Relaxed structures: Fm-3m Ir(110) on Fddd Sc2S3(001)

4 cells of Ir(110) on 1 of Sc2S3(001), with [1-11] along [110]; the film is strained by −3.6% and −4.2% in the plane and +3.1% along its normal. The learned potential PET-MAD placed the film on the substrate, for up to three pairs of terminations. DFT then relaxed up to 6 Å on each side of the interface, with the rest of the substrate held and the rest of the film rigid, and the same atoms of each slab alone.

The interface (Ir36S24Sc16), relaxed in r2SCAN+rVV10:
76
Lattice="6.3706 0 0 2.0897 6.0181 0 0 0 48" pbc="T T F"
S 2.259 1.589 7.387
S 6.2 4.431 7.383
Sc 4.229 3.014 7.648
Sc 7.413 3.011 9.123
Sc 3.185 0.003 9.159
S 5.282 1.504 9.252
S 3.172 4.516 9.253
S 2.132 1.573 10.988
S 6.33 4.447 10.988
Sc 4.229 3.01 11.103
S 5.3 1.571 12.924
Sc 1.045 3.009 12.865
S 3.16 4.447 12.924
Sc 0 0 14.657
S 2.082 1.552 14.71
S 6.379 4.466 14.71
Sc 4.23 3.009 14.763
S 5.363 1.483 16.497
S 3.097 4.535 16.497
Sc 1.045 3.009 16.555
Sc 0 0 18.378
S 2.052 1.526 18.437
S 6.408 4.492 18.437
Sc 3.185 0 20.17
S 5.334 1.457 20.223
S 3.126 4.561 20.223
Sc 1.045 3.009 20.276
S 2.115 1.438 22.01
S 6.345 4.58 22.01
Sc 0 0 22.069
Sc 3.19 0.007 23.842
S 5.301 1.444 23.96
S 3.18 4.572 23.959
S 2.127 1.529 25.661
Sc 4.247 3.014 25.69
S 6.338 4.519 25.687
Sc 2.096 6.012 25.759
Sc 3.182 0.034 27.333
S 5.342 1.534 27.586
S 3.174 4.466 27.586
Ir 4.331 0.703 29.594
Ir 6.431 2.199 29.589
Ir 2.169 3.697 29.586
Ir 4.272 5.191 29.594
Ir 2.184 1.444 30.91
Ir 6.417 4.451 30.916
Ir 4.301 2.945 30.957
Ir 2.162 5.954 30.955
Ir 4.309 0.685 32.319
Ir 6.429 2.193 32.312
Ir 2.174 3.699 32.314
Ir 4.295 5.207 32.32
Ir 2.188 1.441 33.75
Ir 6.417 4.451 33.749
Ir 4.302 2.946 33.75
Ir 2.162 5.955 33.75
Ir 4.316 0.689 35.144
Ir 6.431 2.193 35.144
Ir 2.175 3.698 35.144
Ir 4.29 5.203 35.144
Ir 2.188 1.441 36.499
Ir 4.303 2.945 36.499
Ir 6.418 4.45 36.499
Ir 2.163 5.954 36.499
Ir 4.316 0.688 37.907
Ir 6.431 2.192 37.907
Ir 2.176 3.697 37.907
Ir 4.291 5.201 37.907
Ir 2.191 1.44 39.339
Ir 4.306 2.944 39.339
Ir 6.421 4.449 39.339
Ir 2.165 5.953 39.339
Ir 4.318 0.686 40.62
Ir 6.433 2.19 40.62
Ir 2.178 3.695 40.62
Ir 4.293 5.199 40.62

The strained slab of Fm-3m Ir(110) alone (Ir36), relaxed in r2SCAN+rVV10:
36
Lattice="6.3706 0 0 2.0897 6.0181 0 0 0 24" pbc="T T F"
Ir 4.337 0.685 6.513
Ir 6.452 2.19 6.513
Ir 2.196 3.694 6.513
Ir 4.311 5.199 6.513
Ir 2.209 1.437 7.789
Ir 4.324 2.942 7.788
Ir 6.439 4.446 7.788
Ir 2.183 5.951 7.789
Ir 4.336 0.685 9.225
Ir 6.451 2.19 9.225
Ir 2.195 3.694 9.225
Ir 4.31 5.199 9.225
Ir 2.207 1.438 10.629
Ir 4.323 2.942 10.629
Ir 6.438 4.447 10.629
Ir 2.182 5.951 10.629
Ir 4.335 0.685 12.01
Ir 6.45 2.19 12.01
Ir 2.194 3.695 12.01
Ir 4.309 5.199 12.01
Ir 2.207 1.437 13.366
Ir 4.322 2.942 13.366
Ir 6.437 4.446 13.366
Ir 2.182 5.951 13.366
Ir 4.335 0.684 14.774
Ir 6.45 2.189 14.774
Ir 2.195 3.693 14.774
Ir 4.31 5.198 14.774
Ir 2.21 1.436 16.205
Ir 4.325 2.941 16.205
Ir 6.44 4.445 16.205
Ir 2.184 5.95 16.205
Ir 4.337 0.682 17.487
Ir 6.452 2.187 17.487
Ir 2.197 3.691 17.487
Ir 4.312 5.196 17.487
